Relaxed point defects in YHoLi2Te4 (P3m1)

Each is one defect in a periodic cell, named by the atoms that it adds and removes. Nearby atoms may have rearranged, and its site needn't be the most stable one. Unless it was free, the lattice is the bulk crystal's, which may come from another functional.

One Te vacancy (Ho7Li14Te27Y7, charge +2), loosely relaxed in r2SCAN+rVV10:
55
Lattice="8.7286 7.5592 0 -2.1822 11.3388 0 0 0 14.908" pbc="T T T"
Te 0.006 2.528 1.728
Te 6.57 6.311 1.743
Te 2.178 13.877 1.742
Te 6.547 13.851 1.741
Te 2.207 6.31 1.764
Te -0.003 10.071 1.759
Te 4.354 10.106 1.762
Li 4.395 5.045 2.941
Li 4.365 12.629 2.947
Li 6.544 16.37 2.943
Li 0.012 5.022 3.047
Li 2.186 8.828 2.984
Li 6.573 8.845 3.038
Li -0.014 12.613 3.043
Te 4.482 5.11 5.681
Te 2.173 8.808 5.715
Te 4.226 12.642 5.688
Te 6.55 16.221 5.683
Te 0.026 4.921 5.849
Te 6.624 8.869 5.836
Te -0.116 12.624 5.84
Ho 2.412 3.882 7.276
Ho 6.338 11.461 7.291
Ho 6.522 18.635 7.268
Ho 0.052 7.491 7.369
Ho 4.381 7.629 7.373
Ho 2.094 11.31 7.375
Ho 4.361 15.105 7.461
Te 6.516 6.367 9.228
Te -0.059 10.072 9.248
Te 2.138 13.796 9.232
Te 6.617 13.843 9.231
Te 2.201 6.255 9.252
Te 4.363 10.105 9.252
Li 2.164 8.808 10.205
Li 4.363 4.861 10.421
Li 4.522 12.661 10.425
Li 6.387 16.475 10.429
Li -0.039 6.977 11.265
Li 4.805 7.795 11.325
Li 1.672 11.631 11.258
Te 2.193 8.815 12.981
Te 0.007 5 13.077
Te 4.393 5.13 13.085
Te 6.584 8.837 13.07
Te -0.031 12.633 13.072
Te 4.292 12.583 13.086
Te 6.623 16.322 13.087
Y 2.187 3.797 14.768
Y 0.027 7.502 14.832
Y 4.416 7.613 14.84
Y -2.165 11.343 14.762
Y 6.543 11.333 14.763
Y 2.128 11.36 14.824
Y 4.376 15.124 14.771

One Li vacancy (Ho7Li13Te28Y7, charge -1), loosely relaxed in r2SCAN+rVV10:
55
Lattice="8.7286 7.5592 0 -2.1822 11.3388 0 0 0 14.908" pbc="T T T"
Te -0.009 2.526 1.821
Te 2.183 6.29 1.805
Te 6.556 6.307 1.804
Te -0.002 10.074 1.821
Te 4.352 10.084 1.807
Te 2.187 13.865 1.822
Te 6.545 13.861 1.813
Li 4.373 5.051 3.05
Li 2.185 8.809 3.048
Li 6.535 8.821 3.048
Li -0.001 12.6 3.045
Li 0.004 5.046 3.053
Li 4.366 12.594 3.057
Li 6.542 16.381 3.053
Te -0.002 12.605 5.746
Te 4.354 5.046 5.754
Te 0.017 5.057 5.754
Te 2.193 8.831 5.753
Te 6.561 8.811 5.753
Te 4.369 12.581 5.76
Te 6.536 16.389 5.753
Ho 2.183 3.757 7.423
Ho -0.003 7.601 7.407
Ho 4.367 7.558 7.393
Ho 6.58 11.334 7.405
Ho -2.15 11.351 7.428
Ho 2.158 11.36 7.43
Ho 4.335 15.103 7.404
Te 0.011 2.52 9.225
Te 2.182 6.305 9.243
Te 6.542 6.308 9.245
Te -0.002 10.099 9.22
Te 4.366 10.08 9.244
Te 2.17 13.859 9.23
Te 6.546 13.869 9.244
Li 0.007 5.005 10.44
Li 4.357 5.006 10.445
Li 6.587 8.845 10.448
Li 2.147 8.854 10.439
Li 4.328 12.623 10.445
Li 6.58 16.408 10.444
Te -0.004 12.601 13.091
Te -0.006 5.04 13.171
Te 4.37 5.038 13.172
Te 2.183 8.807 13.168
Te 6.546 8.816 13.174
Te 4.373 12.603 13.172
Te 6.549 16.371 13.171
Y 2.183 3.726 14.815
Y 0.007 7.557 14.846
Y 4.364 7.557 14.847
Y 6.541 11.334 14.846
Y -2.134 11.364 14.813
Y 2.137 11.363 14.813
Y 4.365 15.123 14.846

One Ho vacancy (Ho6Li14Te28Y7, charge -3), loosely relaxed in r2SCAN+rVV10:
55
Lattice="8.7286 7.5592 0 -2.1822 11.3388 0 0 0 14.908" pbc="T T T"
Te -0.009 2.513 1.797
Te 2.18 6.3 1.813
Te 6.555 6.302 1.795
Te -0.008 10.087 1.797
Te 4.36 10.09 1.795
Te 6.537 13.849 1.794
Te 2.196 13.857 1.798
Li -0.014 5.032 3.102
Li 4.378 5.035 3.104
Li 2.181 8.835 3.107
Li 0.012 12.61 3.143
Li 6.53 8.828 3.158
Li 4.364 12.597 3.163
Li 6.546 16.354 3.153
Te 4.346 5.034 5.758
Te 0.018 5.051 5.757
Te 2.198 8.79 5.761
Te 6.573 8.81 5.774
Te 0 12.587 5.755
Te 4.386 12.59 5.822
Te 6.542 16.41 5.768
Ho 2.134 3.678 7.383
Ho 4.485 7.561 7.383
Ho -0.058 7.651 7.376
Ho 6.604 11.239 7.383
Ho 2.087 11.338 7.377
Ho 4.423 15.205 7.374
Te 2.178 6.302 9.187
Te 0.013 2.662 9.333
Te 6.405 6.216 9.339
Te 0.128 10.003 9.321
Te 4.412 10.081 9.263
Te 2.164 13.828 9.254
Te 6.531 13.89 9.259
Li 6.665 8.752 10.28
Li -0.09 12.53 10.287
Li 6.547 16.504 10.283
Li 4.27 4.994 10.398
Li 0.015 5.123 10.396
Li 2.26 8.772 10.388
Li 4.367 12.601 10.368
Te 6.548 8.806 13.145
Te 0.002 12.601 13.148
Te 6.556 16.375 13.145
Te 4.353 5.038 13.184
Te 0.008 5.052 13.185
Te 2.19 8.805 13.182
Te 4.365 12.598 13.154
Y 2.179 3.766 14.85
Y -0.004 7.568 14.85
Y 4.375 7.56 14.847
Y -2.18 11.336 14.817
Y 2.176 11.34 14.829
Y 6.547 11.326 14.823
Y 4.373 15.122 14.826

One Ho vacancy (Ho6Li14Te28Y7, charge -2, atomic moments summing to 0.6 μB), relaxed in r2SCAN+rVV10:
55
Lattice="8.7286 7.5592 0 -2.1822 11.3388 0 0 0 14.908" pbc="T T T"
Te -0.01 2.513 1.796
Te 2.181 6.301 1.811
Te 6.55 6.306 1.793
Te -0.007 10.086 1.793
Te 4.356 10.088 1.794
Te 2.187 13.86 1.8
Te 6.54 13.857 1.799
Li -0.008 5.031 3.066
Li 4.376 5.042 3.076
Li 2.181 8.83 3.073
Li 6.523 8.828 3.128
Li 0.004 12.603 3.102
Li 4.361 12.597 3.107
Li 6.548 16.376 3.106
Te 0.008 5.067 5.741
Te 2.207 8.796 5.749
Te 4.331 4.985 5.753
Te 6.591 8.778 5.762
Te 0.01 12.542 5.752
Te 4.404 12.652 5.787
Te 6.549 16.423 5.764
Ho 2.113 3.702 7.42
Ho 4.477 7.547 7.375
Ho 0.003 7.622 7.424
Ho 6.61 11.235 7.379
Ho 2.152 11.307 7.415
Ho 4.372 15.2 7.458
Te 2.187 6.302 9.204
Te 4.415 10.075 9.247
Te 6.537 13.887 9.243
Te 0.01 2.648 9.318
Te 6.415 6.229 9.33
Te 0.107 10.026 9.268
Te 2.157 13.818 9.253
Li 6.663 8.761 10.325
Li -0.102 12.534 10.34
Li 6.545 16.508 10.327
Li 4.29 4.997 10.436
Li 0.006 5.108 10.427
Li 2.229 8.805 10.418
Li 4.369 12.607 10.41
Te 6.545 8.811 13.146
Te 6.553 16.375 13.147
Te 4.353 5.036 13.186
Te 0.006 5.05 13.184
Te 2.188 8.809 13.179
Te 0.001 12.601 13.151
Te 4.364 12.6 13.16
Y 2.176 3.769 14.844
Y -0.004 7.567 14.841
Y 4.372 7.56 14.839
Y 8.727 7.558 14.812
Y 2.175 11.34 14.825
Y 6.547 11.328 14.824
Y 4.37 15.125 14.826

One Y vacancy (Ho7Li14Te28Y6, charge -3), relaxed in r2SCAN+rVV10:
55
Lattice="8.7286 7.5592 0 -2.1822 11.3388 0 0 0 14.908" pbc="T T T"
Te 2.177 6.302 1.767
Te 4.403 10.083 1.838
Te 2.165 13.831 1.829
Te 6.527 13.89 1.833
Te 0.01 2.647 1.909
Te 6.419 6.225 1.911
Te 0.111 10.014 1.895
Li 6.651 8.759 2.864
Li -0.085 12.536 2.87
Li 4.364 12.602 2.941
Li 6.545 16.495 2.865
Li 4.282 5.004 2.964
Li 0.012 5.11 2.961
Li 2.242 8.779 2.953
Te 6.544 8.812 5.72
Te 0 12.605 5.724
Te 4.365 12.599 5.729
Te 6.555 16.375 5.722
Te 4.351 5.039 5.755
Te 0.007 5.054 5.754
Te 2.191 8.808 5.751
Ho 0 0 7.361
Ho 2.177 3.772 7.39
Ho -0.003 7.57 7.39
Ho 4.374 7.56 7.389
Ho 2.174 11.34 7.371
Ho 6.55 11.33 7.367
Ho 4.37 15.127 7.368
Te -0.008 2.516 9.215
Te 2.18 6.302 9.237
Te 6.554 6.304 9.216
Te -0.008 10.09 9.217
Te 4.36 10.092 9.215
Te 2.191 13.86 9.216
Te 6.535 13.854 9.212
Li -0.016 5.035 10.531
Li 4.379 5.038 10.534
Li 2.18 8.838 10.536
Li 6.532 8.833 10.584
Li 0.012 12.615 10.574
Li 4.362 12.601 10.584
Li 6.545 16.359 10.582
Te 4.343 5.035 13.184
Te 0.011 5.059 13.182
Te 2.198 8.795 13.186
Te 6.587 8.802 13.197
Te -0.017 12.58 13.186
Te 4.373 12.595 13.24
Te 6.536 16.427 13.194
Y 2.132 3.682 14.843
Y 4.476 7.563 14.841
Y -0.06 7.651 14.836
Y 6.603 11.242 14.843
Y 2.082 11.339 14.836
Y 4.421 15.208 14.834

One Y vacancy (Ho7Li14Te28Y6, charge -2, atomic moments summing to 0.6 μB), loosely relaxed in r2SCAN+rVV10:
55
Lattice="8.7286 7.5592 0 -2.1822 11.3388 0 0 0 14.908" pbc="T T T"
Y 4.37 15.203 0.005
Te 2.185 6.303 1.778
Te 0.092 10.035 1.841
Te 4.407 10.075 1.824
Te 2.155 13.823 1.83
Te 6.536 13.886 1.816
Te 0.004 2.639 1.891
Te 6.425 6.238 1.899
Li 6.653 8.765 2.901
Li -0.102 12.54 2.914
Li 6.542 16.502 2.901
Li 4.299 5.007 3.003
Li 0.006 5.1 2.993
Li 2.214 8.81 2.984
Li 4.367 12.607 2.978
Te 2.189 8.811 5.748
Te 6.542 8.817 5.721
Te 0.001 12.606 5.725
Te 4.364 12.6 5.732
Te 6.553 16.376 5.721
Te 4.35 5.037 5.757
Te 0.005 5.054 5.753
Ho 2.174 3.774 7.385
Ho -0.003 7.569 7.381
Ho 4.372 7.563 7.381
Ho 8.726 7.561 7.352
Ho 2.175 11.342 7.365
Ho 6.549 11.331 7.364
Ho 4.368 15.128 7.365
Te -0.011 2.514 9.218
Te 2.18 6.303 9.233
Te 6.55 6.308 9.216
Te -0.006 10.091 9.214
Te 4.359 10.092 9.218
Te 2.184 13.861 9.22
Te 6.536 13.862 9.219
Li -0.011 5.034 10.493
Li 4.376 5.043 10.504
Li 2.181 8.835 10.503
Li 0.002 12.606 10.535
Li 4.36 12.601 10.537
Li 6.549 16.381 10.537
Li 6.524 8.831 10.562
Te 4.324 4.982 13.18
Te 0.003 5.071 13.167
Te 2.206 8.799 13.177
Te 6.608 8.765 13.196
Te -0.017 12.525 13.186
Te 4.397 12.653 13.216
Te 6.548 16.46 13.194
Y 4.472 7.548 14.833
Y 6.604 11.237 14.838
Y 2.108 3.7 14.879
Y -0.003 7.626 14.881
Y 2.148 11.31 14.875

One interstitial Te atom (Ho7Li14Te29Y7, charge -2), relaxed in r2SCAN+rVV10:
57
Lattice="8.7286 7.5592 0 -2.1822 11.3388 0 0 0 14.908" pbc="T T T"
Te 2.177 13.856 1.406
Te 0.023 2.517 1.805
Te 2.19 6.253 1.802
Te 6.532 6.274 1.809
Te 0.034 10.113 1.805
Te 4.345 10.099 1.799
Te 6.498 13.87 1.805
Li -0.031 5.036 3.052
Li 2.2 8.79 3.057
Li 6.564 16.406 3.063
Li 4.357 4.851 3.216
Li 6.539 8.821 3.218
Li 0.156 12.694 3.214
Li 4.184 12.694 3.194
Te 2.173 13.844 4.902
Te 0.051 5.014 5.733
Te 2.174 8.849 5.745
Te 4.436 5.664 5.806
Te 4.903 12.246 5.768
Te -0.581 12.34 5.806
Te 6.527 16.354 5.754
Te 6.543 8.807 5.964
Ho 4.2 14.947 6.938
Ho 2.409 3.709 6.969
Ho 2.143 11.547 6.953
Ho -0.001 7.545 7.37
Ho 4.322 7.796 7.712
Ho 6.771 11.245 7.693
Ho 6.358 18.729 7.714
Te 2.193 13.852 9.058
Te 2.116 6.237 9.204
Te 0.07 10.041 9.211
Te 6.518 13.934 9.19
Te 0.16 2.464 9.408
Te 6.404 6.204 9.424
Te 4.325 10.258 9.404
Li 4.202 4.933 10.389
Li -0.06 5.071 10.429
Li 2.174 8.753 10.437
Li 0.168 12.505 10.374
Li 4.365 12.786 10.394
Li 6.587 16.394 10.436
Li 6.548 8.829 10.48
Te -0.059 5.079 13.15
Te 4.358 5.089 13.101
Te -0.049 12.564 13.093
Te 4.418 12.573 13.106
Te 2.182 8.74 13.156
Te 6.548 8.815 13.206
Te 6.612 16.408 13.158
Y 2.149 3.786 14.719
Y 2.185 11.307 14.716
Y 4.386 15.138 14.726
Y 4.369 7.547 14.869
Y 0 7.557 14.891
Y -2.176 11.341 14.87
Y 6.542 11.336 14.869

One interstitial Te atom (Ho7Li14Te29Y7, charge -1, atomic moments summing to 0.7 μB), loosely relaxed in r2SCAN+rVV10:
57
Lattice="8.7286 7.5592 0 -2.1822 11.3388 0 0 0 14.908" pbc="T T T"
Te 2.176 13.854 1.508
Te 0.003 2.519 1.806
Te 2.177 6.277 1.801
Te 6.543 6.291 1.799
Te 0.019 10.104 1.8
Te 4.349 10.094 1.81
Te 6.503 13.871 1.807
Li -0.034 5.042 3.03
Li 4.346 4.963 3.046
Li 2.19 8.8 3.058
Li 0.07 12.674 3.093
Li 4.204 12.698 3.136
Li 6.562 16.405 3.061
Li 6.534 8.822 3.182
Te 1.992 14.048 5.098
Te 0.059 5.01 5.715
Te 4.543 5.667 5.711
Te 4.817 12.279 5.739
Te 2.211 8.838 5.762
Te -0.504 12.272 5.755
Te 6.538 16.325 5.763
Te 6.573 8.778 5.938
Ho 2.32 3.735 7.124
Ho 2.152 11.505 7.082
Ho 4.245 14.977 7.071
Ho 0.011 7.531 7.355
Ho 6.738 11.242 7.593
Ho 4.334 7.742 7.676
Ho 6.41 18.729 7.67
Te 2.196 13.849 9.132
Te 2.14 6.226 9.202
Te 0.085 10.033 9.214
Te 6.533 13.894 9.176
Te 0.154 2.476 9.336
Te 4.339 10.209 9.345
Te 6.447 6.185 9.374
Li -0.055 5.048 10.442
Li 4.237 4.952 10.436
Li 0.133 12.506 10.414
Li 4.384 12.737 10.417
Li 6.598 16.354 10.445
Li 2.192 8.747 10.456
Li 6.566 8.821 10.478
Te 4.357 5.077 13.127
Te -0.034 12.579 13.116
Te 4.391 12.587 13.117
Te -0.045 5.068 13.154
Te 2.177 8.758 13.159
Te 6.545 8.82 13.192
Te 6.586 16.403 13.153
Y 2.15 3.786 14.747
Y 2.185 11.311 14.743
Y 4.383 15.132 14.748
Y 0.002 0.004 14.849
Y -0.011 7.56 14.87
Y 4.368 7.559 14.857
Y 6.534 11.34 14.856

One interstitial Ho atom (Ho8Li14Te28Y7, charge +3), relaxed in r2SCAN+rVV10:
57
Lattice="8.7286 7.5592 0 -2.1822 11.3388 0 0 0 14.908" pbc="T T T"
Y 8.723 7.567 0.152
Te 4.392 10.073 1.732
Te 2.145 13.847 1.725
Te 6.542 13.906 1.724
Te -0.013 2.562 1.797
Te 2.176 6.304 1.79
Te 6.514 6.28 1.796
Te 0.031 10.075 1.788
Li 4.36 12.613 2.946
Li 4.332 4.999 3.037
Li -0.036 5.095 3.043
Li 2.232 8.828 3.037
Li 6.532 8.829 3.016
Li 0.004 12.611 3.009
Li 6.55 16.379 3.013
Te 4.367 12.595 5.644
Te 0.013 4.982 5.745
Te 4.41 5.071 5.739
Te 2.132 8.833 5.741
Te 6.518 8.755 5.714
Te -0.03 12.65 5.708
Te 6.619 16.377 5.712
Ho -2.177 11.337 7.286
Ho 6.5 11.279 7.284
Ho 2.159 11.402 7.282
Ho 4.438 15.104 7.28
Ho 2.247 3.815 7.363
Ho 0.005 7.488 7.369
Ho 4.303 7.588 7.365
Te 4.223 10.141 9.136
Te 6.553 13.708 9.135
Te 2.31 13.942 9.132
Te 2.182 6.295 9.24
Te -0.005 2.42 9.345
Te 6.635 6.355 9.341
Te -0.086 10.138 9.352
Li 0.027 5.02 10.441
Li 4.375 5.07 10.443
Li 2.153 8.799 10.441
Li 6.158 9.051 10.424
Li 4.363 12.596 10.434
Li 0.387 12.825 10.415
Li 6.553 15.932 10.417
Ho 8.724 7.564 11.348
Te 4.345 5.031 13.124
Te -0.008 5.065 13.122
Te 2.214 8.817 13.121
Te 6.6 8.788 13.12
Te -0.058 12.565 13.118
Te 4.364 12.6 13.119
Te 6.547 16.449 13.117
Y 2.156 3.829 14.814
Y 4.333 7.521 14.824
Y 0.053 7.561 14.811
Y 2.231 11.303 14.81
Y 6.555 11.408 14.814
Y 4.298 15.1 14.809

One interstitial Ho atom (Ho8Li14Te28Y7, charge +2, atomic moments summing to 0.6 μB), relaxed in r2SCAN+rVV10:
57
Lattice="8.7286 7.5592 0 -2.1822 11.3388 0 0 0 14.908" pbc="T T T"
Y -0.002 0.009 0.013
Te 2.145 13.845 1.745
Te 6.538 13.902 1.743
Te -0.013 2.552 1.776
Te 2.177 6.3 1.801
Te 6.525 6.288 1.787
Te 0.019 10.078 1.786
Te 4.39 10.074 1.753
Li 4.358 12.615 2.944
Li 4.355 5.014 3.014
Li -0.032 5.073 3.017
Li 2.207 8.836 3.016
Li 6.553 8.82 2.997
Li -0.02 12.602 2.993
Li 6.547 16.403 3.001
Te 0.012 4.994 5.737
Te 4.4 5.061 5.733
Te 6.542 8.749 5.714
Te 2.152 8.821 5.737
Te -0.046 12.634 5.709
Te 4.365 12.594 5.653
Te 6.616 16.397 5.718
Ho 6.511 11.275 7.284
Ho 2.147 11.392 7.285
Ho 4.437 15.116 7.283
Ho 2.231 3.799 7.361
Ho 0.006 7.506 7.369
Ho 4.33 7.577 7.369
Ho -2.179 11.337 7.367
Te 4.234 10.142 9.129
Te 6.549 13.717 9.13
Te 2.306 13.936 9.126
Te 2.182 6.293 9.229
Te -0.002 2.446 9.344
Te 6.613 6.348 9.349
Te -0.066 10.127 9.351
Li 0.024 5.035 10.447
Li 2.169 8.796 10.446
Li 6.162 9.043 10.426
Li 0.395 12.805 10.42
Li 6.547 15.945 10.419
Li 4.36 5.065 10.451
Li 4.363 12.598 10.45
Ho -0.001 0.02 11.416
Te 4.347 5.04 13.129
Te -0.003 5.057 13.124
Te 2.194 8.813 13.125
Te 6.542 8.809 13.099
Te 0.002 12.591 13.093
Te 4.363 12.61 13.132
Te 6.548 16.394 13.1
Y 2.15 3.82 14.828
Y 4.343 7.524 14.838
Y 0.049 7.567 14.83
Y 2.214 11.297 14.823
Y 6.553 11.395 14.822
Y 4.305 15.115 14.824

One interstitial Y atom (Ho7Li14Te28Y8, charge +3), relaxed in r2SCAN+rVV10:
57
Lattice="8.7286 7.5592 0 -2.1822 11.3388 0 0 0 14.908" pbc="T T T"
Y 8.725 7.566 0.198
Te -0.01 2.563 1.838
Te 2.177 6.304 1.831
Te 6.515 6.281 1.837
Te 0.034 10.075 1.83
Te 4.394 10.071 1.78
Te 2.148 13.849 1.774
Te 6.543 13.903 1.77
Li 0.005 12.61 3.046
Li 4.362 12.61 2.986
Li 6.551 16.379 3.049
Li 4.334 5.002 3.075
Li -0.033 5.094 3.08
Li 2.231 8.827 3.075
Li 6.536 8.828 3.054
Te 6.517 8.756 5.749
Te 4.366 12.596 5.681
Te -0.032 12.653 5.742
Te 6.618 16.378 5.745
Te 0.012 4.983 5.779
Te 4.411 5.071 5.773
Te 2.132 8.832 5.775
Ho -2.179 11.338 7.316
Ho 6.5 11.28 7.318
Ho 2.156 11.403 7.314
Ho 4.438 15.106 7.313
Ho 2.246 3.816 7.396
Ho 0.003 7.49 7.401
Ho 4.304 7.588 7.399
Te 4.22 10.143 9.167
Te 6.552 13.708 9.167
Te 2.311 13.944 9.163
Te 2.181 6.297 9.27
Te -0.007 2.427 9.373
Te 6.629 6.355 9.371
Te -0.084 10.135 9.376
Li 0.026 5.028 10.482
Li 4.369 5.07 10.484
Li 2.155 8.797 10.481
Li 6.145 9.058 10.469
Li 4.362 12.597 10.472
Li 0.396 12.835 10.46
Li 6.55 15.921 10.462
Y 8.724 7.565 11.38
Te 4.347 5.032 13.167
Te -0.005 5.061 13.165
Te 2.21 8.818 13.164
Te 6.597 8.795 13.167
Te -0.048 12.564 13.164
Te 4.365 12.599 13.158
Te 6.544 16.441 13.163
Y 2.16 3.828 14.859
Y 4.332 7.522 14.867
Y 0.053 7.559 14.855
Y 2.237 11.302 14.857
Y 6.555 11.41 14.859
Y 4.297 15.097 14.855

One interstitial Y atom (Ho7Li14Te28Y8, charge +2, atomic moments summing to 0.6 μB), relaxed in r2SCAN+rVV10:
57
Lattice="8.7286 7.5592 0 -2.1822 11.3388 0 0 0 14.908" pbc="T T T"
Y 0 0.009 0.051
Te -0.012 2.55 1.816
Te 2.178 6.299 1.838
Te 6.528 6.29 1.826
Te 0.019 10.079 1.823
Te 4.391 10.071 1.796
Te 2.149 13.847 1.788
Te 6.54 13.9 1.789
Li 6.555 8.819 3.037
Li -0.018 12.602 3.033
Li 4.359 12.612 2.985
Li 6.549 16.402 3.038
Li 4.357 5.016 3.052
Li -0.029 5.07 3.056
Li 2.206 8.835 3.054
Te -0.049 12.634 5.747
Te 4.364 12.596 5.69
Te 0.011 4.998 5.771
Te 4.399 5.063 5.767
Te 2.151 8.823 5.771
Te 6.542 8.75 5.75
Te 6.615 16.4 5.753
Ho 6.511 11.276 7.319
Ho 2.145 11.393 7.319
Ho 4.436 15.118 7.316
Ho 2.229 3.802 7.396
Ho 0.005 7.509 7.403
Ho 4.328 7.579 7.403
Ho -2.181 11.338 7.405
Te 4.233 10.144 9.164
Te 6.548 13.717 9.163
Te 2.306 13.938 9.159
Te 2.181 6.295 9.262
Te -0.004 2.457 9.373
Te 6.603 6.345 9.377
Te -0.06 10.122 9.378
Li 0.022 5.042 10.488
Li 4.354 5.064 10.491
Li 2.171 8.795 10.487
Li 6.153 9.049 10.471
Li 4.362 12.599 10.49
Li 0.401 12.812 10.463
Li 6.543 15.937 10.462
Y -0.001 0.019 11.443
Te 6.536 8.818 13.148
Te 0.015 12.593 13.141
Te 6.547 16.382 13.146
Te 4.349 5.038 13.172
Te 0 5.054 13.169
Te 2.193 8.813 13.169
Te 4.366 12.612 13.175
Y 2.154 3.818 14.869
Y 4.342 7.524 14.878
Y 0.048 7.565 14.871
Y 2.22 11.297 14.867
Y 6.555 11.396 14.866
Y 4.306 15.114 14.868

Te in place of one Li atom (Ho7Li13Te29Y7, charge +1), loosely relaxed in r2SCAN+rVV10:
56
Lattice="8.7286 7.5592 0 -2.1822 11.3388 0 0 0 14.908" pbc="T T T"
Y 2.158 3.931 0.049
Y 8.657 7.534 0.05
Y 2.287 11.27 0.051
Te -0.02 2.551 1.842
Te 6.503 6.279 1.842
Te -0.008 10.076 1.846
Te 2.159 13.86 1.807
Te 6.532 13.88 1.799
Te 2.167 6.37 1.865
Te 4.406 10.066 1.868
Li 4.325 5.026 3.014
Li -0.038 5.073 3.032
Li 6.576 8.797 3.035
Li -0.017 12.605 3.017
Li 4.369 12.625 2.965
Li 6.535 16.373 3.018
Li 2.176 8.88 3.072
Te 4.378 12.662 5.649
Te 0.032 4.917 5.73
Te 4.453 5.096 5.688
Te 6.547 8.829 5.713
Te 0.035 12.603 5.711
Te 6.6 16.349 5.709
Te 2.183 8.821 5.758
Ho 2.348 3.795 7.315
Ho 0.014 7.403 7.272
Ho 2.251 11.408 7.322
Ho 6.435 11.374 7.302
Ho 6.544 18.877 7.261
Ho 4.38 7.578 7.372
Ho 4.397 15.147 7.376
Te 0 2.641 9.077
Te 0.102 9.969 9.102
Te 2.22 6.299 9.191
Te 6.594 6.332 9.195
Te 4.387 10.098 9.215
Te 6.574 13.843 9.203
Te 2.242 13.87 9.164
Li 4.402 5.007 10.454
Li 0.053 5.142 10.485
Li 2.302 8.776 10.484
Li 6.616 8.82 10.473
Li 4.366 12.623 10.464
Li 6.56 16.403 10.466
Te -0.838 12.102 10.85
Te 0.007 5.044 13.179
Te 4.328 5.052 13.18
Te 2.171 8.843 13.18
Te 6.552 8.823 13.194
Te 4.352 12.579 13.186
Te 6.536 16.402 13.188
Te 0.051 12.641 13.503
Y 4.363 7.566 14.845
Y 4.341 15.112 14.826
Y -0.023 7.588 14.852
Y 6.554 11.352 14.854

Te in place of one Li atom (Ho7Li13Te29Y7, charge +3), loosely relaxed in r2SCAN+rVV10:
56
Lattice="8.7286 7.5592 0 -2.1822 11.3388 0 0 0 14.908" pbc="T T T"
Y 2.171 3.704 0.113
Te -0.011 10.113 1.643
Te -0.018 2.428 1.812
Te 6.473 6.232 1.769
Te 2.142 6.268 1.793
Te 4.365 10.012 1.842
Te 2.207 13.796 1.805
Te 6.597 13.804 1.767
Li 4.31 4.986 3.033
Li 0.021 12.529 3.04
Li 6.555 16.363 2.983
Li -0.007 4.972 3.074
Li 6.544 8.743 3.143
Li 2.11 8.822 3.061
Li 4.418 12.588 3.117
Te 4.397 5.119 5.718
Te 0.059 12.61 5.724
Te 6.606 16.406 5.693
Te -0.072 5.078 5.765
Te 2.19 8.774 5.773
Te 4.248 12.664 5.838
Te 6.646 8.906 5.857
Ho 2.187 3.837 7.221
Ho 4.424 15.263 7.318
Ho -0.016 7.59 7.428
Ho 4.432 7.617 7.387
Ho 2.121 11.239 7.425
Ho -2.057 11.303 7.366
Ho 6.441 11.463 7.404
Te 6.634 6.384 9.204
Te 6.436 13.945 9.243
Te 0.084 2.554 9.275
Te 2.198 6.242 9.269
Te 0.011 10.098 9.282
Te 4.366 10.091 9.26
Te 2.111 13.891 9.291
Li -0.192 5.233 10.39
Li 4.591 5.215 10.405
Li 2.182 8.811 10.426
Li 6.566 8.868 10.45
Li 4.313 12.576 10.462
Li 6.571 16.451 10.457
Te 2.195 3.33 11.304
Te -0.012 12.436 13.04
Te 0.009 4.912 13.104
Te 4.324 4.905 13.126
Te 2.179 8.81 13.122
Te 6.489 8.754 13.135
Te 4.436 12.548 13.141
Te 6.518 16.325 13.143
Y 4.299 7.537 14.834
Y 8.564 7.475 14.843
Y 0.011 7.565 14.789
Y 6.529 11.229 14.884
Y 2.323 11.288 14.85
Y 4.416 15.009 14.858

Te in place of one Li atom (Ho7Li13Te29Y7, charge -1), relaxed in r2SCAN+rVV10:
56
Lattice="8.7286 7.5592 0 -2.1822 11.3388 0 0 0 14.908" pbc="T T T"
Y 4.398 7.446 0.013
Te 2.191 6.18 1.823
Te 6.593 6.188 1.849
Te 2.217 13.768 1.818
Te 6.589 13.789 1.83
Te 0.032 2.43 1.852
Te 0.042 9.949 1.856
Te 4.395 9.985 1.854
Li 4.385 4.933 2.979
Li 2.22 8.693 3.029
Li 4.409 12.507 2.988
Li 0.023 4.933 3.096
Li 6.579 8.71 3.105
Li 0.045 12.483 3.07
Li 6.569 16.29 3.165
Te 4.551 5.259 5.626
Te 4.285 12.769 5.642
Te 2.251 8.955 5.687
Te 0.077 5.105 5.803
Te 6.684 8.965 5.796
Te -0.046 12.764 5.75
Te 6.682 16.753 5.818
Ho 2.439 3.983 7.288
Ho 4.43 7.717 7.338
Ho 6.442 11.557 7.264
Ho 4.528 15.314 7.291
Ho 0.049 7.724 7.359
Ho 2.127 11.476 7.355
Ho 0.09 0.426 7.781
Te 2.503 13.967 9.139
Te 2.295 6.448 9.187
Te 6.533 6.362 9.231
Te 0.045 10.115 9.248
Te 4.199 10.202 9.188
Te 6.632 14.022 9.189
Te 1.556 2.455 9.743
Te 7.515 10.162 9.708
Li 0.142 5.03 10.398
Li 4.371 5.028 10.446
Li 6.58 16.521 10.449
Li 2.091 8.908 10.485
Li 4.567 12.669 10.485
Li 5.678 8.41 10.826
Te 0.025 4.935 13.175
Te 4.397 4.951 13.185
Te 2.253 8.705 13.195
Te 0.044 12.452 13.211
Te 4.409 12.493 13.203
Te 6.587 16.284 13.184
Te 6.601 8.7 13.309
Y 2.205 3.628 14.828
Y 0.04 7.457 14.841
Y -2.093 11.23 14.904
Y 2.197 11.244 14.869
Y 6.584 11.253 14.896
Y 4.402 15.031 14.852
